Relaxed structures from a DFT study of an O vacancy near the interface of Al2O3 on GaN(0001)

They can include metastable forms and reference structures, such as a clean host or a free molecule. Learned potentials proposed many of the starting structures, and made any amorphous part.

A reaction's end (Al52Ga75H6N75O78), relaxed in r2SCAN:
286
Lattice="11.4785 0 0 -0.4415 11.47 0 -0.3313 -0.3754 23.6772" pbc="T T T"
N 3.455 0.915 0.015
N 5.614 3.246 0.007
N 8.744 2.472 0.125
N 2.533 4.026 0.086
N 10.962 4.809 0.128
N 7.874 5.5 0.096
N 4.768 6.284 0.144
N 6.554 0.187 0.239
N 0.348 1.722 0.217
N 1.693 7.092 0.245
N 10.074 7.889 0.174
N 6.986 8.561 0.158
N 3.911 9.386 0.172
N 0.86 10.174 0.189
N 9.183 10.917 0.303
Ga 5.192 1.506 0.711
Ga 2.175 2.221 0.725
Ga 7.37 3.748 0.712
Ga 4.333 4.491 0.743
Ga 10.472 3.038 0.782
Ga 1.234 5.267 0.799
Ga 9.594 6.055 0.763
Ga 6.569 6.77 0.762
Ga 3.505 7.588 0.802
Ga 0.364 8.394 0.842
Ga 5.694 9.834 0.802
Ga 2.62 10.667 0.829
Ga 8.31 0.745 0.861
Ga 8.7 9.103 0.856
Ga 10.968 11.39 0.864
N 5.197 1.458 2.693
N 2.121 2.219 2.693
N 10.505 2.994 2.734
N 7.406 3.739 2.707
N 4.314 4.507 2.714
N 1.235 5.284 2.742
N 9.626 6.053 2.728
N 6.534 6.802 2.735
N 3.446 7.581 2.747
N 8.295 0.705 2.79
N 0.359 8.351 2.769
N 8.741 9.104 2.791
N 5.658 9.87 2.755
N 2.571 10.644 2.767
N 10.959 11.403 2.789
Ga 5.647 3.235 3.347
Ga 7.853 5.521 3.349
Ga 6.516 0.193 3.378
Ga 3.447 0.963 3.376
Ga 0.36 1.729 3.383
Ga 8.733 2.495 3.388
Ga 2.557 3.999 3.363
Ga 10.943 4.778 3.378
Ga 4.771 6.288 3.356
Ga 1.683 7.062 3.389
Ga 10.065 7.824 3.396
Ga 6.968 8.583 3.391
Ga 3.894 9.363 3.389
Ga 0.808 10.132 3.415
Ga 9.179 10.894 3.41
N 6.518 0.188 5.329
N 3.427 0.949 5.329
N 0.348 1.707 5.336
N 8.74 2.475 5.344
N 5.642 3.233 5.308
N 2.54 3.995 5.325
N 10.94 4.762 5.337
N 7.853 5.527 5.309
N 4.759 6.298 5.314
N 1.665 7.053 5.338
N 10.063 7.819 5.344
N 6.969 8.599 5.343
N 3.874 9.361 5.338
N 0.787 10.114 5.357
N 9.18 10.888 5.358
Ga 4.315 4.509 5.931
Ga 6.532 6.805 5.944
Ga 11.388 -0.076 5.994
Ga 8.284 0.687 5.976
Ga 5.192 1.456 5.963
Ga 2.105 2.214 5.985
Ga 10.506 2.978 5.984
Ga 7.406 3.749 5.955
Ga 1.222 5.272 5.983
Ga 9.609 6.034 5.966
Ga 3.432 7.572 5.954
Ga 0.345 8.328 5.989
Ga 8.742 9.098 5.98
Ga 5.639 9.877 5.971
Ga 2.549 10.635 5.982
N -0.086 -0.096 7.949
N 8.279 0.671 7.933
N 5.171 1.45 7.91
N 2.091 2.201 7.944
N 10.509 2.958 7.945
N 7.403 3.742 7.909
N 4.309 4.513 7.875
N 9.599 6.023 7.918
N 6.533 6.819 7.892
N 3.416 7.575 7.901
N 0.339 8.312 7.942
N 8.754 9.091 7.93
N 5.625 9.887 7.922
N 2.528 10.628 7.931
N 1.208 5.264 7.956
Ga 8.728 2.456 8.543
Ga 5.625 3.233 8.514
Ga 2.563 3.984 8.536
Ga 4.76 6.305 8.483
Ga 6.967 8.618 8.523
Ga 3.857 9.359 8.547
Ga 6.499 0.205 8.584
Ga 3.419 0.93 8.585
Ga 0.337 1.669 8.618
Ga 10.898 4.753 8.579
Ga 7.832 5.532 8.554
Ga 1.669 7.057 8.576
Ga 10.057 7.79 8.583
Ga 0.781 10.083 8.606
Ga 9.183 10.88 8.58
N 5.612 3.244 10.447
N 4.762 6.323 10.403
N 6.46 0.254 10.547
N 3.386 0.916 10.543
N 8.727 2.453 10.482
N 2.588 3.974 10.494
N 7.797 5.53 10.518
N 10.053 7.752 10.537
N 6.967 8.664 10.456
N 3.839 9.363 10.488
N 9.195 10.882 10.528
N 0.325 1.627 10.61
N 10.866 4.744 10.557
N 1.682 7.026 10.56
N 0.785 10.014 10.569
Ga 7.377 3.717 11.045
Ga 1.215 5.213 11.001
Ga 10.467 2.926 11.132
Ga 4.362 4.563 11.059
Ga 6.488 6.862 11.067
Ga 3.471 7.576 11.102
Ga 8.751 9.102 11.089
Ga 5.61 9.915 11.087
Ga 8.268 0.671 11.183
Ga 5.104 1.53 11.206
Ga 2.101 2.207 11.165
Ga 0.323 8.233 11.245
Ga 2.522 10.598 11.196
Ga 9.519 6.018 11.266
Ga -0.529 11.263 11.282
H 8.336 0.635 12.718
O 1.131 5.012 12.838
O 6.537 7.362 12.834
O 7.298 3.335 12.868
O 4.792 4.808 12.884
O 3.825 7.465 12.912
O 9.03 8.938 12.918
O 5.279 9.962 12.899
O 4.658 2.02 12.993
O 1.828 2.421 12.997
O 10.407 2.99 13.073
O 9.006 6.116 13.12
O -0.279 10.675 13.073
O 2.529 10.8 13.079
O 0.197 7.836 13.156
Al 5.6 3.357 13.737
Al 8.091 7.645 13.658
Al 0.548 3.548 13.771
Al 5.242 8.343 13.819
Al 8.737 2.875 13.854
Al 0.83 6.365 13.924
Al 3.984 6.013 13.951
Al 10.53 9.178 14.044
Al 4.113 10.852 13.979
Al 1.11 11.114 14.27
Al 2.954 2.374 14.398
O 8.654 1.33 14.763
O -0.293 5.237 14.825
O 2.381 6.206 14.807
O 6.917 8.6 14.848
Al 9.33 5.714 14.887
O 5.542 0.444 14.988
O 4.102 3.709 14.956
O 4.201 9.384 15.006
O 0.417 0.777 15.113
O 8.942 4.005 15.142
O 5.044 6.831 15.075
O 9.61 7.609 15.081
O 3.077 0.715 15.17
O 6.604 2.96 15.223
O 0.677 9.618 15.229
O 9.414 10.223 15.194
Al 10.148 0.473 15.341
O 1.422 3.112 15.309
Al 7.015 1.163 15.588
O 7.503 5.939 15.632
Al 7.917 9.632 15.912
Al 6.451 7.299 16.14
Al 7.431 4.208 16.251
Al 4.505 0.823 16.485
O 7.246 11.084 16.548
Al 0.666 1.961 16.57
Al -0.183 5.043 16.623
Al 2.38 6.481 16.558
Al 4.338 3.99 16.699
Al 4.03 9.135 16.702
O 10.376 1.354 16.835
O 9.7 5.793 16.915
O 2.524 8.216 16.884
Al 0.926 9.093 16.882
O 0.714 6.451 17.014
Al 9.532 7.584 16.955
O 7.915 8.274 17.069
O 6.141 1.41 17.209
O 3.825 2.375 17.202
O 5.919 4.531 17.35
O -0.028 3.503 17.443
O 3.234 5.219 17.435
O 5.277 8.026 17.382
O 10.692 8.863 17.409
O 3.963 10.746 17.472
O 8.488 3.727 17.704
Al 9.592 2.402 17.967
Al 7.148 0.342 18.079
O 1.554 1.423 18.073
O 1.448 9.872 18.491
Al 9.005 5.193 18.646
O 8.509 1.16 18.735
Al 3.303 2.33 18.89
O 9.461 7.003 18.928
Al 10.404 9.506 19.047
Al 5.053 7.691 19.128
Al 1.593 0.058 19.214
Al 5.877 4.611 19.193
O 2.132 3.67 19.331
O 10.718 4.927 19.34
O 5.939 10.761 19.27
O -0.581 11.161 19.331
Al 0.322 3.452 19.359
Al 2.958 5.301 19.405
O 4.665 6.004 19.45
O 3.693 8.838 19.436
O 8.753 10.114 19.374
Al 4.114 10.667 19.38
O 10.544 2.227 19.486
O 1.72 6.627 19.512
O 3.412 0.625 19.564
O 4.781 3.245 19.608
H 8.92 7.423 19.646
Al 9.856 0.556 19.721
O 7.517 5.16 19.673
Al 1.856 8.453 19.658
Al -0.141 6.558 19.758
O 6.554 8.077 19.903
O -0.029 8.335 19.88
Al 7.172 9.676 19.919
H 8.745 7.872 20.94
O 1.605 -0.087 21.191
O 0.524 3.644 21.296
O 3.057 5.136 21.31
O 3.971 10.662 21.328
O 9.308 0.669 21.429
O 6.695 1.988 21.354
O 5.753 4.647 21.517
O 10.807 6.283 21.496
O 1.923 8.806 21.452
O 3.429 2.316 21.582
Al 5.237 2.901 21.561
O 8.911 3.886 21.594
Al 3.219 0.525 21.731
Al 7.476 5.261 21.724
O 4.752 7.682 21.666
O 7.33 9.688 21.673
O 10.3 9.536 21.799
Al 8.305 2.168 21.914
Al 2.23 3.664 21.875
Al 10.569 4.51 21.93
Al 4.531 5.909 21.943
Al 6.704 7.868 21.869
Al 9.89 7.725 22.017
Al 3.627 9.032 21.984
Al 0.577 9.897 21.999
Al 8.815 10.512 22.16
H 6.26 -0.195 22.895
H -0.011 1.322 22.873
H 1.352 6.726 22.901

A reaction's end (Al52Ga75H6N75O78), relaxed in r2SCAN:
286
Lattice="11.4785 0 0 -0.4415 11.47 0 -0.3313 -0.3754 23.6772" pbc="T T T"
N 8.772 2.424 0.143
N 2.532 4.011 0.08
N 6.991 8.525 0.111
N 0.826 10.129 0.145
N 6.553 0.159 0.225
N 0.351 1.692 0.213
N 10.99 4.775 0.181
N 4.746 6.278 0.172
N 3.895 9.365 0.155
N 1.691 7.069 0.264
N 10.067 7.84 0.254
N 9.185 10.876 0.274
Ga 5.172 1.476 0.699
Ga 2.173 2.202 0.735
Ga 7.368 3.714 0.688
Ga 6.574 6.71 0.728
Ga 10.501 3 0.83
Ga 4.322 4.465 0.759
Ga 9.584 5.998 0.773
Ga 3.485 7.582 0.844
Ga 5.667 9.81 0.816
Ga 2.588 10.647 0.816
Ga 8.312 0.698 0.876
Ga 1.258 5.25 0.851
Ga 0.364 8.362 0.873
Ga 8.704 9.076 0.887
Ga 10.971 11.363 0.868
N 5.196 1.437 2.671
N 2.119 2.201 2.694
N 7.406 3.727 2.665
N 4.315 4.485 2.711
N 9.61 6.017 2.723
N 6.546 6.774 2.69
N 5.656 9.841 2.745
N 8.294 0.679 2.789
N 10.508 2.968 2.756
N 1.239 5.265 2.773
N 3.444 7.565 2.767
N 0.356 8.328 2.788
N 8.73 9.085 2.799
N 2.559 10.622 2.75
N 10.953 11.378 2.784
Ga 5.649 3.212 3.345
Ga 6.512 0.172 3.381
Ga 3.444 0.942 3.376
Ga 0.364 1.7 3.402
Ga 8.728 2.475 3.392
Ga 2.56 3.974 3.388
Ga 10.941 4.755 3.401
Ga 7.848 5.495 3.365
Ga 4.777 6.268 3.358
Ga 1.682 7.044 3.422
Ga 10.058 7.795 3.405
Ga 6.963 8.552 3.401
Ga 3.885 9.35 3.403
Ga 0.803 10.111 3.431
Ga 9.179 10.874 3.43
N 6.518 0.168 5.326
N 3.428 0.93 5.326
N 0.349 1.686 5.348
N 8.736 2.459 5.342
N 5.647 3.214 5.302
N 2.543 3.976 5.339
N 10.939 4.745 5.349
N 7.848 5.507 5.314
N 4.764 6.281 5.311
N 10.059 7.798 5.349
N 6.965 8.576 5.343
N 3.873 9.347 5.343
N 1.665 7.037 5.359
N 0.784 10.097 5.365
N 9.179 10.869 5.367
Ga 4.321 4.492 5.937
Ga 11.387 -0.095 6.009
Ga 8.283 0.671 5.983
Ga 5.191 1.439 5.964
Ga 2.107 2.194 5.996
Ga 10.503 2.958 5.992
Ga 7.404 3.729 5.968
Ga 1.222 5.253 5.998
Ga 9.607 6.015 5.979
Ga 6.53 6.787 5.958
Ga 3.436 7.556 5.964
Ga 0.341 8.312 6.003
Ga 8.739 9.079 5.99
Ga 5.639 9.859 5.978
Ga 2.546 10.619 5.99
N 8.28 0.661 7.937
N 5.171 1.441 7.912
N 7.403 3.73 7.922
N 4.312 4.502 7.883
N 9.596 6.011 7.929
N 6.533 6.808 7.904
N 3.418 7.563 7.911
N 8.751 9.081 7.939
N 5.626 9.878 7.926
N 2.524 10.615 7.936
N -0.088 -0.11 7.96
N 2.091 2.187 7.955
N 10.505 2.945 7.953
N 1.207 5.251 7.969
N 0.336 8.301 7.955
Ga 5.625 3.22 8.522
Ga 2.564 3.972 8.537
Ga 4.76 6.293 8.492
Ga 6.965 8.609 8.531
Ga 3.856 9.351 8.546
Ga 6.501 0.198 8.581
Ga 3.421 0.913 8.585
Ga 0.333 1.657 8.622
Ga 8.728 2.442 8.555
Ga 10.896 4.74 8.584
Ga 7.831 5.521 8.565
Ga 1.668 7.045 8.581
Ga 10.053 7.778 8.589
Ga 0.779 10.073 8.618
Ga 9.182 10.871 8.589
N 4.763 6.317 10.416
N 6.464 0.256 10.542
N 3.392 0.899 10.546
N 8.728 2.442 10.501
N 5.613 3.235 10.463
N 2.592 3.965 10.499
N 7.795 5.524 10.533
N 10.048 7.745 10.544
N 6.965 8.661 10.469
N 3.84 9.363 10.487
N 9.198 10.879 10.539
N 0.32 1.617 10.616
N 10.863 4.735 10.566
N 1.684 7.015 10.574
N 0.782 10.006 10.585
Ga 7.381 3.71 11.05
Ga 1.214 5.2 10.997
Ga 2.101 2.19 11.133
Ga 10.469 2.919 11.136
Ga 4.361 4.556 11.059
Ga 6.489 6.861 11.072
Ga 3.473 7.581 11.088
Ga 8.754 9.102 11.086
Ga 5.608 9.925 11.075
Ga 8.267 0.659 11.198
Ga 5.105 1.517 11.199
Ga 0.319 8.222 11.243
Ga 2.519 10.586 11.207
Ga 9.521 6.012 11.267
Ga -0.527 11.257 11.296
H 8.305 0.598 12.734
O 1.118 4.984 12.841
O 6.531 7.365 12.849
O 7.309 3.342 12.883
O 4.807 4.81 12.898
O 3.859 7.522 12.902
O 9.034 8.956 12.924
O 5.28 10.028 12.89
O 4.653 2.009 13.013
O 1.853 2.375 12.969
O 10.43 2.993 13.101
O 9.002 6.127 13.136
O -0.277 10.682 13.105
O 2.52 10.785 13.096
O 0.183 7.82 13.152
Al 8.095 7.664 13.647
Al 5.617 3.358 13.743
Al 0.604 3.494 13.736
Al 5.254 8.421 13.793
Al 8.759 2.93 13.873
Al 4.037 6.068 13.904
Al 0.853 6.362 13.901
Al 10.534 9.181 14.05
Al 4.11 10.929 13.983
Al 3.022 2.326 14.328
Al 1.113 11.044 14.304
O 2.432 6.194 14.743
O 8.687 1.376 14.764
O 6.905 8.647 14.82
O -0.27 5.326 14.874
Al 9.378 5.76 14.885
O 5.594 0.484 14.994
O 4.144 3.641 14.966
O 4.24 9.447 15.001
O 5.028 6.859 15.112
O 9.537 7.64 15.095
O 0.484 0.731 15.2
O 3.156 0.689 15.159
O 6.642 3.009 15.235
O 8.945 4.074 15.163
O 0.656 9.513 15.23
O 9.426 10.277 15.192
Al 10.195 0.526 15.338
O 1.476 3.089 15.263
Al 7.053 1.221 15.576
O 7.523 6.004 15.757
Al 7.911 9.702 15.852
Al 6.442 7.374 16.132
Al 7.443 4.261 16.268
Al 4.541 0.859 16.479
Al 2.528 6.537 16.465
O 7.262 11.143 16.533
Al 0.717 2.037 16.566
Al 4.343 3.972 16.688
Al -0.093 5.223 16.658
Al 4.077 9.208 16.689
O 10.391 1.543 16.775
Al 0.878 8.782 16.831
O 0.806 6.725 16.858
O 2.647 8.237 16.876
O 9.781 5.875 17.003
Al 9.394 7.613 16.97
O 7.836 8.404 17.06
O 6.17 1.475 17.211
O 3.836 2.374 17.243
O 0.162 3.671 17.441
O 5.918 4.512 17.38
O 3.228 5.22 17.398
O 5.306 8.089 17.403
O 10.621 8.808 17.402
O 4.008 10.794 17.492
O 8.501 3.812 17.742
Al 7.145 0.367 18.049
Al 9.532 2.437 17.97
O 1.555 1.44 18.092
O 1.432 9.794 18.448
O 8.515 1.161 18.735
Al 9.028 5.273 18.691
Al 3.278 2.306 18.909
O 9.049 7.094 18.963
Al 10.387 9.443 19.02
Al 1.591 -0.001 19.145
Al 5.062 7.699 19.112
Al 5.874 4.598 19.194
Al 0.351 3.505 19.305
O 2.173 3.685 19.328
O 10.752 5.055 19.333
H 8.192 7.391 19.317
O 5.943 10.807 19.27
O -0.583 11.117 19.264
O 10.568 2.263 19.422
Al 3.001 5.292 19.367
O 4.688 6.011 19.394
O 8.759 10.102 19.375
Al 4.112 10.678 19.381
O 1.79 6.623 19.493
O 3.727 8.847 19.464
O 3.388 0.599 19.572
Al 1.886 8.459 19.606
Al 9.904 0.561 19.67
O 4.811 3.222 19.668
O 7.534 5.047 19.809
O -0.041 8.252 19.825
Al 0.039 6.516 19.945
O 6.581 8.073 19.948
Al 7.17 9.712 19.856
O 1.571 -0.172 21.158
O 0.565 3.688 21.251
O 3.036 5.152 21.296
O 3.971 10.659 21.327
O 9.357 0.629 21.388
O 6.937 2.646 21.407
O 1.913 8.747 21.414
O 5.677 4.793 21.528
O 3.403 2.303 21.561
Al 5.171 2.996 21.593
O 9.162 3.748 21.566
Al 7.476 4.515 21.611
O 10.813 6.279 21.579
H 8.232 7.338 21.615
O 7.284 9.798 21.62
Al 3.167 0.501 21.723
O 4.802 7.692 21.681
O 10.206 9.365 21.723
Al 2.236 3.663 21.879
Al 6.607 8.138 21.909
Al 8.508 2.112 21.973
Al 10.677 4.493 22.022
Al 4.438 5.944 22.007
Al 3.596 9.032 21.978
Al 0.533 9.807 21.963
Al 9.798 7.627 22.129
Al 8.831 10.482 22.144
H 6.25 -0.258 22.882
H 0.003 1.292 22.867
H 1.359 6.709 22.921
N 5.27 2.848 23.632
N 7.565 5.093 23.566
N 3.105 0.516 23.668

A reaction's end (Al52Ga75H6N75O78), relaxed in r2SCAN:
286
Lattice="11.4785 0 0 -0.4415 11.47 0 -0.3313 -0.3754 23.6772" pbc="T T T"
N 7.895 5.5 0.002
N 8.747 2.448 0.113
N 2.539 4.011 0.084
N 10.963 4.787 0.1
N 4.791 6.266 0.098
N 6.991 8.555 0.135
N 0.817 10.116 0.08
N 6.547 0.169 0.239
N 0.347 1.696 0.196
N 1.702 7.068 0.24
N 3.907 9.379 0.2
N 10.071 7.851 0.272
N 9.162 10.896 0.293
Ga 5.169 1.477 0.696
Ga 2.169 2.204 0.712
Ga 7.368 3.726 0.675
Ga 4.34 4.478 0.719
Ga 6.573 6.753 0.735
Ga 10.482 3.015 0.761
Ga 1.234 5.248 0.788
Ga 9.607 6.013 0.776
Ga 3.516 7.561 0.783
Ga 0.376 8.369 0.846
Ga 5.685 9.825 0.818
Ga 2.564 10.64 0.784
Ga 10.97 11.352 0.817
Ga 8.303 0.73 0.865
Ga 8.699 9.091 0.88
N 5.196 1.44 2.68
N 2.123 2.206 2.68
N 10.512 2.978 2.716
N 7.411 3.736 2.668
N 4.322 4.497 2.694
N 1.237 5.269 2.733
N 9.626 6.023 2.73
N 6.547 6.788 2.707
N 3.456 7.56 2.732
N 2.555 10.628 2.736
N 8.296 0.695 2.788
N 0.371 8.335 2.773
N 8.739 9.093 2.803
N 5.664 9.853 2.757
N 10.962 11.382 2.755
Ga 5.65 3.222 3.326
Ga 7.855 5.506 3.349
Ga 4.78 6.274 3.345
Ga 6.517 0.182 3.376
Ga 3.443 0.944 3.36
Ga 0.363 1.707 3.365
Ga 8.739 2.49 3.372
Ga 2.564 3.985 3.351
Ga 10.952 4.756 3.379
Ga 1.694 7.045 3.386
Ga 10.072 7.805 3.388
Ga 6.97 8.565 3.398
Ga 3.886 9.351 3.369
Ga 0.806 10.119 3.413
Ga 9.188 10.886 3.406
N 6.526 0.18 5.324
N 3.433 0.939 5.315
N 0.356 1.696 5.323
N 8.749 2.471 5.328
N 5.653 3.226 5.29
N 2.551 3.986 5.314
N 10.952 4.751 5.335
N 7.861 5.518 5.303
N 4.771 6.291 5.302
N 1.677 7.043 5.336
N 10.073 7.807 5.337
N 6.977 8.586 5.342
N 3.878 9.354 5.322
N 0.793 10.107 5.354
N 9.193 10.881 5.352
Ga 4.325 4.501 5.923
Ga 6.541 6.794 5.947
Ga -0.079 -0.082 5.998
Ga 8.296 0.682 5.967
Ga 5.197 1.45 5.953
Ga 2.113 2.205 5.978
Ga 10.517 2.966 5.982
Ga 7.416 3.74 5.95
Ga 1.235 5.261 5.984
Ga 9.62 6.024 5.965
Ga 3.444 7.565 5.95
Ga 0.356 8.319 5.988
Ga 8.755 9.089 5.976
Ga 5.644 9.867 5.963
Ga 2.557 10.628 5.979
N 8.298 0.669 7.92
N 5.183 1.45 7.901
N 2.104 2.201 7.939
N 10.525 2.952 7.944
N 7.422 3.74 7.9
N 4.321 4.511 7.869
N 9.614 6.02 7.916
N 6.549 6.812 7.892
N 3.433 7.572 7.899
N 0.354 8.311 7.942
N 8.772 9.088 7.926
N 5.639 9.88 7.911
N 2.542 10.628 7.929
N -0.067 -0.094 7.954
N 1.224 5.26 7.958
Ga 8.743 2.452 8.544
Ga 5.642 3.234 8.506
Ga 2.579 3.979 8.545
Ga 4.776 6.301 8.488
Ga 6.985 8.614 8.518
Ga 3.87 9.36 8.546
Ga 6.516 0.201 8.564
Ga 3.43 0.932 8.59
Ga 0.357 1.671 8.633
Ga 10.912 4.749 8.581
Ga 7.85 5.527 8.559
Ga 1.685 7.055 8.577
Ga 10.073 7.786 8.588
Ga 0.798 10.082 8.614
Ga 9.2 10.878 8.58
N 5.638 3.255 10.432
N 4.785 6.324 10.409
N 6.487 0.248 10.516
N 3.403 0.928 10.548
N 8.743 2.452 10.483
N 2.605 3.977 10.507
N 7.82 5.532 10.521
N 10.074 7.752 10.543
N 6.993 8.663 10.451
N 3.857 9.371 10.488
N 9.22 10.885 10.526
N 0.352 1.639 10.632
N 10.88 4.745 10.557
N 1.701 7.031 10.562
N 0.806 10.021 10.579
Ga 1.229 5.218 11.005
Ga 10.478 2.93 11.142
Ga 7.396 3.72 11.055
Ga 4.383 4.561 11.067
Ga 6.514 6.865 11.074
Ga 3.493 7.582 11.1
Ga 8.777 9.108 11.094
Ga 5.636 9.916 11.068
Ga 8.285 0.667 11.18
Ga 5.148 1.528 11.183
Ga 2.129 2.218 11.216
Ga 2.543 10.612 11.211
Ga 9.538 6.019 11.281
Ga 0.343 8.24 11.255
Ga -0.508 11.273 11.294
H 8.328 0.614 12.713
O 1.11 5.041 12.839
O 6.584 7.374 12.839
O 4.781 1.979 12.948
O 7.32 3.378 12.884
O 4.785 4.796 12.902
O 3.867 7.482 12.905
O 9.071 8.962 12.925
O 5.335 9.966 12.885
O 1.835 2.471 13.057
O 10.393 3.013 13.082
O 9.031 6.124 13.14
O -0.25 10.718 13.09
O 2.562 10.833 13.098
O 0.222 7.866 13.169
Al 5.605 3.341 13.742
Al 8.141 7.669 13.67
Al 0.504 3.604 13.79
Al 5.29 8.349 13.817
Al 8.732 2.907 13.884
Al 4.007 6.036 13.944
Al 0.832 6.388 13.939
Al 4.169 10.851 13.942
Al 10.565 9.215 14.066
Al 1.128 11.169 14.301
Al 2.841 2.439 14.544
O 8.631 1.338 14.751
O -0.3 5.241 14.821
O 2.404 6.204 14.791
Al 9.326 5.731 14.927
O 6.954 8.606 14.862
O 5.514 0.463 14.996
O 4.096 3.685 14.988
O 4.248 9.394 14.991
O 5.074 6.839 15.074
O 9.627 7.621 15.109
O 0.39 0.808 15.155
O 3.013 0.77 15.219
O 6.614 2.989 15.246
O 8.967 4.004 15.201
O 0.704 9.66 15.235
O 9.43 10.245 15.212
Al 10.12 0.502 15.365
O 1.338 3.172 15.373
Al 7 1.175 15.586
O 7.513 5.932 15.662
Al 7.95 9.631 15.943
Al 6.486 7.308 16.145
Al 7.45 4.22 16.311
Al 4.48 0.834 16.482
Al 2.397 6.484 16.543
Al 0.599 1.975 16.622
Al -0.18 5.033 16.621
O 7.244 11.091 16.552
Al 4.36 3.991 16.733
Al 4.051 9.137 16.684
O 10.307 1.419 16.85
O 9.714 5.801 16.945
O 2.545 8.219 16.851
Al 0.964 9.142 16.89
O 0.738 6.429 16.973
Al 9.599 7.588 17.036
O 7.953 8.271 17.094
O 6.125 1.426 17.203
O 3.795 2.382 17.213
O 5.928 4.535 17.414
O 5.303 8.026 17.38
O 10.755 8.89 17.419
O 3.954 10.752 17.447
O -0.071 3.53 17.516
O 3.261 5.243 17.453
O 8.478 3.819 17.811
Al 9.563 2.465 18.03
Al 7.135 0.363 18.075
O 1.511 1.416 18.097
O 1.529 9.878 18.48
Al 9.043 5.355 18.72
O 8.483 1.185 18.759
Al 3.253 2.313 18.893
O 9.665 7.171 18.973
Al 5.058 7.681 19.114
Al 10.287 9.345 19.089
Al 1.53 0.01 19.204
O 5.896 10.775 19.24
O 2.113 3.681 19.328
Al 5.869 4.587 19.257
Al 4.071 10.663 19.349
O -0.631 11.05 19.281
Al 0.299 3.462 19.398
Al 2.916 5.32 19.403
O 3.716 8.827 19.399
O 8.69 10.117 19.375
O 10.555 2.191 19.515
O 10.683 4.935 19.484
O 4.661 6.004 19.519
O 1.675 6.649 19.487
O 3.368 0.612 19.57
O 4.769 3.19 19.602
Al 9.852 0.506 19.682
Al 1.907 8.459 19.655
O 7.527 5.221 19.784
Al -0.208 6.657 19.785
Al 7.114 9.69 19.88
O 6.523 8.083 19.953
O 0.069 8.476 20.035
O 1.549 -0.194 21.152
O 6.712 1.975 21.346
O 0.535 3.622 21.316
O 3.048 5.139 21.305
O 3.948 10.659 21.319
O 9.324 0.63 21.414
Al 5.201 2.814 21.529
O 5.72 4.542 21.467
O 10.785 6.324 21.547
H 8.336 7.421 21.519
O 1.984 8.735 21.466
O 3.39 2.279 21.573
O 8.925 3.82 21.584
O 7.222 9.774 21.647
Al 3.146 0.479 21.698
Al 7.468 4.995 21.676
O 4.719 7.727 21.691
O 10.123 9.397 21.77
Al 0.488 9.708 21.825
Al 8.328 2.094 21.902
Al 2.237 3.66 21.876
Al 10.582 4.516 21.885
Al 4.561 5.912 21.877
H 6.626 6.447 21.866
Al 6.572 8.056 21.879
Al 3.613 9.056 22.025
Al 9.782 7.652 22.134
Al 8.751 10.492 22.152
H 6.255 -0.22 22.895
H -0.002 1.296 22.851
H 1.358 6.715 22.896
N 3.099 0.514 23.67
N 5.277 2.838 23.664
